Relaxed surfaces of Cs2VSe3 (C2/m)

Miller indices refer to the conventional cell with roughly a = 14.1 Å, b = 7.4 Å, c = 10.2 Å, beta = 122.9°. A slab's termination, or an adsorbate's site, needn't be the most stable one. Unless it was free, the lattice is the bulk crystal's, which may come from another functional.

A (31-1) slab (16 Cs, 24 Se and 8 V atoms), relaxed in r2SCAN+rVV10 with the first 24 atoms held:
48
Lattice="9.2832 0 0 3.8906 12.0044 0 0 0 33.1853" pbc="T T F"
Cs 5.175 1.082 13.08
Se 5.957 11.336 13.206
Se 7.057 4.164 13.642
Cs 3.038 9.309 13.866
V 5 5.27 14.043
Se 9.147 7.283 14.331
Se 3.477 3.832 14.925
V 7.624 5.846 15.212
Cs 9.585 1.806 15.39
Se 5.567 6.952 15.614
Se 10.557 11.784 16.05
Cs 7.449 10.034 16.175
Cs 2.204 6.64 17.01
Se 8.379 4.889 17.136
Se 4.086 9.721 17.572
Cs 5.46 2.862 17.796
V 11.312 10.827 17.973
Se 2.285 0.837 18.26
Se 9.789 9.39 18.855
V 4.653 11.404 19.142
Cs 6.614 7.364 19.32
Se 7.988 0.505 19.544
Se 3.695 5.337 19.979
Cs 9.87 3.587 20.105
Se 7.304 0.795 8.239
Cs 7.988 11.338 8.282
Se 4.669 10.58 9.745
Cs 5.994 3.543 10.127
V 11.869 11.706 10.085
Se 2.796 1.802 10.421
Se 10.253 10.309 10.907
V 1.301 0.295 11.277
Cs 7.087 8.434 11.662
Se 8.515 1.333 11.753
Se 4.29 6.196 12.094
Cs 10.459 4.508 12.199
Cs 4.586 0.161 20.987
Se 5.363 10.477 21.092
Se 6.53 3.336 21.433
Cs 11.848 8.24 21.523
V 4.461 4.374 21.909
Se 8.683 6.364 22.278
Se 2.966 2.867 22.764
Cs 9.051 1.126 23.058
V 7.066 4.967 23.1
Se 4.984 6.094 23.441
Se 7.741 3.874 24.946
Cs 10.948 5.336 24.903
